Relaxed structures: In0.6875Ga0.3125As/In0.4375Al0.1875Ga0.375As0.875P0.125 on InP(001)

Each layer is strained to the substrate's lattice, and an alloy is one quasirandom cell.

Bulk In0.4375Al0.1875Ga0.375As0.875P0.125, strained in its (001) plane (3 Al, 14 As, 6 Ga, 7 In and 2 P atoms), relaxed in r2SCAN+rVV10:
32
Lattice="8.3226 0 0 0 8.3226 0 0 0 11.4833" pbc="T T T"
In 0.06 4.219 0.704
In 4.11 4.174 0.748
In 0.064 8.266 0.687
Ga 4.101 8.3 0.733
As 6.148 8.224 2.111
As 6.256 4.265 2.228
As 2.181 8.317 2.259
As 2.071 4.161 2.376
Al 2.106 2.047 3.643
In 6.208 2.053 3.638
Al 2.103 6.272 3.639
Ga 6.198 6.273 3.635
As 0.007 6.343 4.948
As 0.106 1.983 5.033
As 4.045 2.091 5.143
As 4.131 6.236 5.056
Ga 0.051 8.304 6.427
Ga 4.112 8.298 6.445
In 0.091 4.184 6.47
Ga 4.07 4.189 6.495
As 6.25 8.313 7.69
As 6.143 4.169 7.795
As 2.076 8.304 7.885
P 2.185 4.181 7.984
In 6.208 2.045 9.284
Al 2.117 2.1 9.252
Ga 2.079 6.229 9.28
In 6.256 6.275 9.313
P 0.125 6.233 10.636
As 0.11 2.091 10.663
As 4.054 1.978 10.779
As 4.05 6.336 10.751

A superlattice of the two layers (5 Al, 46 As, 14 Ga, 29 In and 2 P atoms), relaxed in r2SCAN:
96
Lattice="8.3226 0 0 0 8.3226 0 0 0 35.2922" pbc="T T T"
In 0.015 4.188 0.672
In 4.155 4.179 0.714
Ga 4.152 8.312 0.743
In 0.012 8.304 0.797
As 6.121 0.015 2.208
As 6.257 4.146 2.225
As 2.206 8.305 2.245
As 2.074 4.18 2.26
In 2.123 2.089 3.805
In 6.202 2.088 3.811
In 2.128 6.236 3.837
In 6.202 6.235 3.756
As 0.002 2.072 5.323
As 8.295 6.252 5.289
As 4.162 2.19 5.446
As 4.199 6.138 5.416
Ga 4.184 4.183 6.89
In 8.296 4.18 6.87
In 4.185 8.31 6.865
In 8.293 8.305 6.867
As 2.182 4.26 8.306
As 6.137 4.16 8.397
As 2.078 8.226 8.374
As 6.238 0.003 8.463
In 2.109 2.093 9.78
Ga 6.2 2.086 9.786
Ga 2.117 6.236 9.773
Ga 6.209 6.237 9.781
As 0.003 6.202 11.077
As 8.217 2.118 11.161
As 4.163 6.32 11.189
As 4.255 1.995 11.269
In 8.301 8.3 12.638
In 4.184 4.177 12.706
In 8.296 4.183 12.737
Ga 4.187 8.302 12.666
As 2.175 0.01 14.076
As 6.15 8.295 14.135
As 2.096 4.144 14.248
As 6.221 4.174 14.307
In 2.122 6.292 15.708
In 2.122 2.022 15.759
In 6.2 2.021 15.765
In 6.197 6.29 15.801
As 0.03 6.273 17.246
As 0 2.051 17.276
As 4.162 1.97 17.401
As 4.125 6.338 17.373
In 0.021 4.179 18.789
In 4.137 4.17 18.837
Ga 4.146 8.298 18.828
In 0.018 8.306 18.855
As 2.197 0.001 20.325
As 6.251 4.26 20.348
As 6.13 8.229 20.272
As 2.067 4.153 20.424
Al 2.115 2.049 21.711
Al 2.102 6.268 21.694
Ga 6.196 6.265 21.749
In 6.195 2.063 21.761
As 0.02 6.34 23.02
As 0.118 1.981 23.101
As 4.115 6.232 23.131
As 4.028 2.095 23.232
In 0.094 4.18 24.529
Ga 0.057 8.302 24.491
Ga 4.103 8.296 24.513
Ga 4.059 4.193 24.566
As 6.251 8.311 25.743
As 6.142 4.168 25.843
As 2.072 8.305 25.946
P 2.182 4.18 26.04
In 6.208 2.047 27.329
Al 2.114 2.104 27.294
Ga 2.075 6.224 27.319
In 6.259 6.271 27.358
As 0.112 2.109 28.697
P 0.13 6.219 28.671
As 4.048 1.976 28.808
As 4.046 6.336 28.776
In 0.076 4.222 30.243
In 4.108 4.175 30.244
In 0.079 8.268 30.164
Ga 4.088 8.297 30.236
As 6.165 8.225 31.555
As 6.243 4.269 31.722
As 2.162 8.315 31.758
As 2.102 4.166 31.906
Al 2.11 2.035 33.15
In 6.221 2.032 33.086
Ga 6.202 6.302 33.089
Al 2.109 6.286 33.159
As 8.304 6.297 34.415
As 0.091 2.039 34.502
As 4.172 6.352 34.53
As 4.08 1.976 34.596
